Relaxed structures: Cmcm TaB(010) on Fd-3m Ag2MoO4(110)

6 cells of TaB(010) on 1 of Ag2MoO4(110), with [100] along [1-10]; the film is strained by −0.2% and −2.2% in the plane and +0.8% along its normal. The learned potential PET-MAD placed the film on the substrate, for up to three pairs of terminations. DFT then relaxed up to 6 Å on each side of the interface, with the rest of the substrate held and the rest of the film rigid, and the same atoms of each slab alone.

The interface (24 Ag, 36 B, 12 Mo, 48 O and 36 Ta atoms), relaxed in r2SCAN+rVV10:
156
Lattice="6.5335 0 0 0 9.2398 0 0 0 44.8" pbc="T T F"
O 3.537 0.597 6.638
O 6.444 1.494 6.674
Ag 0.499 8.697 6.966
O 2.169 7.411 7.351
Mo 3.467 8.62 7.818
O 5.073 7.754 7.862
Ag 1.746 5.443 8.075
Mo 6.421 2.376 8.176
O 4.995 3.45 8.208
Ag 4.962 5.599 8.154
O 1.385 3.336 8.311
O 3.138 0.175 9.364
O 6.346 1.226 9.555
Ag 3.24 3.157 9.767
Ag 0.044 8.08 9.826
O 0.1 5.686 9.992
O 3.298 6.015 9.958
Ag 1.703 1.15 11.246
Ag 4.725 1.185 11.318
O 5.084 3.622 11.322
O 1.455 3.544 11.399
Mo 0.025 4.615 11.397
Mo 3.267 6.988 11.422
O 1.788 7.989 11.463
O 4.724 8.011 11.471
O 0 5.648 12.835
O 3.267 5.902 12.835
Ag 3.267 3.465 13.014
Ag 0 8.085 13.014
O 3.267 1.028 13.193
O 0 1.282 13.193
Mo 3.267 0 14.647
Mo 0 2.31 14.647
O 1.454 3.338 14.647
O 5.079 3.338 14.647
Ag 1.633 5.775 14.647
Ag 4.9 5.775 14.647
O 1.813 8.212 14.647
O 4.721 8.212 14.647
O 3.267 1.028 16.101
O 0 1.282 16.101
Ag 3.267 3.465 16.281
Ag 0 8.085 16.281
O 0 5.648 16.46
O 3.267 5.902 16.46
Ag 1.633 1.155 17.914
Ag 4.9 1.155 17.914
O 1.454 3.592 17.914
O 5.079 3.592 17.914
Mo 0 4.62 17.914
Mo 3.267 6.93 17.914
O 1.813 7.958 17.914
O 4.721 7.958 17.914
O 0 5.648 19.368
O 3.267 5.902 19.368
Ag 3.267 3.465 19.547
Ag 0 8.085 19.547
O 3.267 1.028 19.727
O 0 1.282 19.727
O 1.42 3.421 20.979
Ag 1.724 5.865 21.121
Mo 3.311 0.038 21.213
Mo 0.031 2.346 21.151
O 5.102 3.368 21.187
O 4.792 8.287 21.186
Ag 4.606 5.873 21.289
O 1.844 8.26 21.307
Ag 3.352 3.566 22.511
O 3.392 1.131 22.585
O 0.159 1.402 22.646
O 6.492 5.846 22.608
Ag 0.029 8.342 23.031
O 3.603 6.534 23.384
O 1.556 3.937 23.746
Mo 0.408 5.234 24.2
Ag 3.609 1.781 24.835
Ag 0.618 1.66 24.877
Mo 3.661 7.43 24.92
O 2.371 8.89 24.902
O 5.01 8.929 24.912
O 5.879 3.856 25.017
O 1.628 6.409 24.99
O 5.563 6.457 25.046
Ag 3.594 4.505 25.12
Ta 5.412 0.047 26.775
Ta 5.385 3.069 26.827
Ta 2.023 9.238 26.788
Ta 2.109 6.176 26.948
Ta 2.091 3.058 26.983
Ta 5.322 6.187 26.975
B 3.732 1.536 27.747
B 0.468 4.63 27.735
B 0.447 7.725 27.729
B 3.723 7.728 27.685
B 0.445 1.548 27.805
B 3.733 4.632 27.797
B 3.723 0.014 28.643
B 0.452 0.017 28.721
B 0.442 3.085 28.71
B 3.737 3.082 28.691
B 0.459 6.172 28.725
B 3.719 6.175 28.748
Ta 2.09 1.545 29.478
Ta 5.356 1.545 29.489
Ta 2.087 4.622 29.488
Ta 5.363 4.623 29.491
Ta 2.095 7.731 29.47
Ta 5.347 7.73 29.463
Ta 0.449 0.011 31.339
Ta 3.718 0.013 31.34
Ta 0.453 3.09 31.337
Ta 3.717 3.09 31.338
Ta 0.451 6.176 31.329
Ta 3.718 6.176 31.332
B 2.085 1.553 32.078
B 5.352 1.553 32.078
B 2.085 4.633 32.078
B 5.352 4.633 32.078
B 2.085 7.713 32.078
B 5.352 7.713 32.078
B 2.086 0.013 33.108
B 5.352 0.013 33.108
B 2.086 3.093 33.108
B 5.352 3.093 33.108
B 2.086 6.173 33.108
B 5.352 6.173 33.108
Ta 0.453 1.554 33.85
Ta 3.72 1.554 33.85
Ta 0.453 4.634 33.85
Ta 3.72 4.634 33.85
Ta 0.453 7.714 33.85
Ta 3.72 7.714 33.85
Ta 2.087 0.012 35.667
Ta 5.354 0.012 35.667
Ta 2.087 3.092 35.667
Ta 5.354 3.092 35.667
Ta 2.087 6.172 35.667
Ta 5.354 6.172 35.667
B 0.453 1.554 36.441
B 3.719 1.554 36.441
B 0.453 4.634 36.441
B 3.719 4.634 36.441
B 0.453 7.714 36.441
B 3.719 7.714 36.441
B 0.452 0.013 37.4
B 3.719 0.013 37.4
B 0.452 3.093 37.4
B 3.719 3.093 37.4
B 0.452 6.173 37.4
B 3.719 6.173 37.4
Ta 2.086 1.552 38.19
Ta 5.353 1.552 38.19
Ta 2.086 4.632 38.19
Ta 5.353 4.632 38.19
Ta 2.086 7.712 38.19
Ta 5.353 7.712 38.19

The strained slab of Cmcm TaB(010) alone (36 B and 36 Ta atoms), relaxed in r2SCAN+rVV10:
72
Lattice="6.5335 0 0 0 9.2398 0 0 0 25.6" pbc="T T F"
Ta 2.094 0.035 7.161
Ta 5.36 0.035 7.161
Ta 2.092 3.116 7.16
Ta 5.361 3.116 7.16
Ta 2.091 6.194 7.16
Ta 5.362 6.194 7.16
B 0.46 1.575 7.933
B 3.727 1.575 7.932
B 0.46 4.655 7.935
B 3.727 4.655 7.933
B 0.46 7.735 7.934
B 3.727 7.735 7.932
B 0.46 0.035 8.888
B 3.727 0.035 8.888
B 0.46 3.115 8.889
B 3.727 3.115 8.887
B 0.46 6.195 8.889
B 3.727 6.195 8.886
Ta 2.093 1.575 9.685
Ta 5.36 1.575 9.685
Ta 2.093 4.655 9.685
Ta 5.36 4.655 9.685
Ta 2.093 7.735 9.685
Ta 5.36 7.735 9.685
Ta 0.46 0.035 11.551
Ta 3.727 0.035 11.551
Ta 0.46 3.115 11.551
Ta 3.727 3.115 11.551
Ta 0.46 6.195 11.551
Ta 3.727 6.195 11.551
B 2.093 1.575 12.288
B 5.36 1.575 12.288
B 2.093 4.655 12.288
B 5.36 4.655 12.288
B 2.093 7.735 12.288
B 5.36 7.735 12.288
B 2.093 0.035 13.318
B 5.36 0.035 13.318
B 2.093 3.115 13.318
B 5.36 3.115 13.318
B 2.093 6.195 13.318
B 5.36 6.195 13.318
Ta 0.461 1.576 14.06
Ta 3.727 1.576 14.06
Ta 0.461 4.656 14.06
Ta 3.727 4.656 14.06
Ta 0.461 7.736 14.06
Ta 3.727 7.736 14.06
Ta 2.095 0.034 15.877
Ta 5.362 0.034 15.877
Ta 2.095 3.114 15.877
Ta 5.362 3.114 15.877
Ta 2.095 6.194 15.877
Ta 5.362 6.194 15.877
B 0.46 1.576 16.651
B 3.727 1.576 16.651
B 0.46 4.656 16.651
B 3.727 4.656 16.651
B 0.46 7.736 16.651
B 3.727 7.736 16.651
B 0.46 0.035 17.61
B 3.727 0.035 17.61
B 0.46 3.115 17.61
B 3.727 3.115 17.61
B 0.46 6.195 17.61
B 3.727 6.195 17.61
Ta 2.094 1.574 18.4
Ta 5.361 1.574 18.4
Ta 2.094 4.654 18.4
Ta 5.361 4.654 18.4
Ta 2.094 7.734 18.4
Ta 5.361 7.734 18.4

The interface (24 Ag, 36 B, 12 Mo, 48 O and 36 Ta atoms), relaxed in r2SCAN+rVV10:
156
Lattice="6.5335 0 0 0 9.2398 0 0 0 46.08" pbc="T T F"
O 3.537 0.597 6.62
O 6.444 1.494 6.655
Ag 0.499 8.697 6.947
O 2.169 7.411 7.332
O 5.073 7.754 7.843
Mo 3.467 8.62 7.8
Ag 1.746 5.443 8.056
Ag 4.962 5.599 8.136
Mo 6.421 2.376 8.158
O 4.995 3.45 8.19
O 1.385 3.336 8.292
O 3.138 0.175 9.345
O 6.346 1.226 9.537
Ag 3.24 3.157 9.749
Ag 0.044 8.08 9.808
O 3.298 6.015 9.94
O 0.1 5.686 9.973
Ag 1.703 1.15 11.227
Ag 4.725 1.185 11.3
O 5.084 3.622 11.304
O 1.455 3.544 11.38
Mo 0.025 4.615 11.378
Mo 3.267 6.988 11.403
O 1.788 7.989 11.444
O 4.724 8.011 11.453
O 0 5.648 12.816
O 3.267 5.902 12.816
Ag 3.267 3.465 12.996
Ag 0 8.085 12.996
O 3.267 1.028 13.175
O 0 1.282 13.175
Mo 3.267 0 14.629
Mo 0 2.31 14.629
O 1.454 3.338 14.629
O 5.079 3.338 14.629
Ag 1.633 5.775 14.629
Ag 4.9 5.775 14.629
O 1.813 8.212 14.629
O 4.721 8.212 14.629
O 3.267 1.028 16.083
O 0 1.282 16.083
Ag 3.267 3.465 16.262
Ag 0 8.085 16.262
O 0 5.648 16.442
O 3.267 5.902 16.442
Ag 1.633 1.155 17.896
Ag 4.9 1.155 17.896
O 1.454 3.592 17.896
O 5.079 3.592 17.896
Mo 0 4.62 17.896
Mo 3.267 6.93 17.896
O 1.813 7.958 17.896
O 4.721 7.958 17.896
O 0 5.648 19.35
O 3.267 5.902 19.35
Ag 3.267 3.465 19.529
Ag 0 8.085 19.529
O 3.267 1.028 19.708
O 0 1.282 19.708
Ag 1.629 5.744 21.103
Ag 4.877 5.746 21.068
Mo 0.003 2.31 21.172
O 5.082 3.348 21.191
O 1.455 3.359 21.198
O 1.821 8.147 21.156
O 4.712 8.174 21.173
Mo 3.258 9.214 21.154
O 3.235 0.937 22.608
O 6.532 1.313 22.604
Ag 3.267 3.225 22.847
Ag 6.516 8.269 22.766
O 6.46 5.742 22.907
O 3.277 5.851 22.93
O 1.38 3.675 24.335
Mo 6.45 4.7 24.316
Mo 3.254 6.881 24.328
O 1.768 7.856 24.347
O 5.024 3.731 24.362
O 4.672 7.95 24.383
O 3.263 5.84 25.827
O 6.499 5.789 25.813
Ag 1.669 2.611 26.158
Ag 1.539 8.981 26.165
Ag 4.921 9.176 26.151
Ta 6.512 5.797 27.731
Ta 3.255 5.8 27.779
B 1.621 1.179 27.925
B 1.623 4.242 27.946
B 4.889 1.187 28.006
B 4.885 4.246 27.993
B 1.615 7.351 27.971
B 4.887 7.366 27.958
Ta 3.289 2.747 28.526
Ta 6.487 2.748 28.527
Ta 3.262 8.852 28.555
Ta 6.508 8.852 28.562
Ta 1.62 1.179 30.334
Ta 1.619 4.291 30.304
Ta 4.889 4.299 30.334
Ta 1.62 7.298 30.321
Ta 4.884 7.3 30.328
Ta 4.886 1.175 30.371
B 3.252 2.739 31.044
B 6.522 2.738 31.044
B 3.25 8.856 31.054
B 6.522 8.857 31.054
B 3.25 5.796 31.182
B 6.522 5.796 31.184
B 3.247 1.178 32.129
B 6.524 1.178 32.129
B 3.25 4.267 32.129
B 6.522 4.267 32.131
B 3.253 7.327 32.132
B 6.519 7.326 32.134
Ta 1.62 2.727 32.86
Ta 4.886 2.726 32.862
Ta 1.619 5.795 32.911
Ta 4.886 5.798 32.915
Ta 1.619 8.868 32.862
Ta 4.886 8.869 32.863
Ta 3.253 1.177 34.7
Ta 6.519 1.177 34.7
Ta 3.253 4.257 34.7
Ta 6.519 4.257 34.7
Ta 3.253 7.337 34.7
Ta 6.519 7.337 34.7
B 1.619 2.717 35.438
B 4.886 2.717 35.438
B 1.619 5.797 35.438
B 4.886 5.797 35.438
B 1.619 8.877 35.438
B 4.886 8.877 35.438
B 1.62 1.177 36.499
B 4.886 1.177 36.499
B 1.62 4.257 36.499
B 4.886 4.257 36.499
B 1.62 7.337 36.499
B 4.886 7.337 36.499
Ta 3.253 2.716 37.198
Ta 6.52 2.716 37.198
Ta 3.253 5.796 37.198
Ta 6.52 5.796 37.198
Ta 3.253 8.876 37.198
Ta 6.52 8.876 37.198
Ta 1.621 1.177 39.102
Ta 4.888 1.177 39.102
Ta 1.621 4.256 39.102
Ta 4.888 4.256 39.102
Ta 1.621 7.336 39.102
Ta 4.888 7.336 39.102
B 3.256 2.716 39.495
B 6.522 2.716 39.495
B 3.256 5.796 39.495
B 6.522 5.796 39.495
B 3.256 8.876 39.495
B 6.522 8.876 39.495

The strained slab of Cmcm TaB(010) alone (36 B and 36 Ta atoms), relaxed in r2SCAN+rVV10:
72
Lattice="6.5335 0 0 0 9.2398 0 0 0 25.6" pbc="T T F"
B 1.612 1.158 7.018
B 4.879 1.158 7.018
B 1.612 4.238 7.018
B 4.879 4.238 7.018
B 1.612 7.318 7.018
B 4.879 7.318 7.018
Ta 3.245 2.698 7.46
Ta 6.512 2.698 7.46
Ta 3.245 5.778 7.46
Ta 6.512 5.778 7.46
Ta 3.245 8.858 7.46
Ta 6.512 8.858 7.46
Ta 1.611 1.159 9.381
Ta 4.878 1.159 9.381
Ta 1.611 4.238 9.381
Ta 4.878 4.238 9.381
Ta 1.611 7.318 9.381
Ta 4.878 7.318 9.381
B 3.245 2.699 10.068
B 6.511 2.699 10.068
B 3.245 5.778 10.068
B 6.511 5.778 10.068
B 3.245 8.858 10.068
B 6.511 8.858 10.068
B 3.245 1.159 11.155
B 6.511 1.159 11.155
B 3.245 4.239 11.155
B 6.511 4.239 11.155
B 3.245 7.319 11.155
B 6.511 7.319 11.155
Ta 1.611 2.699 11.897
Ta 4.878 2.699 11.897
Ta 1.611 5.779 11.897
Ta 4.878 5.779 11.897
Ta 1.611 8.858 11.897
Ta 4.878 8.858 11.897
Ta 3.245 1.159 13.711
Ta 6.511 1.159 13.711
Ta 3.245 4.239 13.711
Ta 6.511 4.239 13.711
Ta 3.245 7.319 13.711
Ta 6.511 7.319 13.711
B 1.611 2.699 14.448
B 4.878 2.699 14.448
B 1.611 5.778 14.448
B 4.878 5.778 14.448
B 1.611 8.858 14.448
B 4.878 8.858 14.448
B 1.612 1.158 15.509
B 4.878 1.158 15.509
B 1.612 4.238 15.509
B 4.878 4.238 15.509
B 1.612 7.318 15.509
B 4.878 7.318 15.509
Ta 3.245 2.698 16.208
Ta 6.512 2.698 16.208
Ta 3.245 5.777 16.208
Ta 6.512 5.777 16.208
Ta 3.245 8.857 16.208
Ta 6.512 8.857 16.208
Ta 1.613 1.158 18.112
Ta 4.88 1.158 18.112
Ta 1.613 4.238 18.112
Ta 4.88 4.238 18.112
Ta 1.613 7.318 18.112
Ta 4.88 7.318 18.112
B 3.248 2.697 18.505
B 6.514 2.697 18.505
B 3.248 5.777 18.505
B 6.514 5.777 18.505
B 3.248 8.857 18.505
B 6.514 8.857 18.505
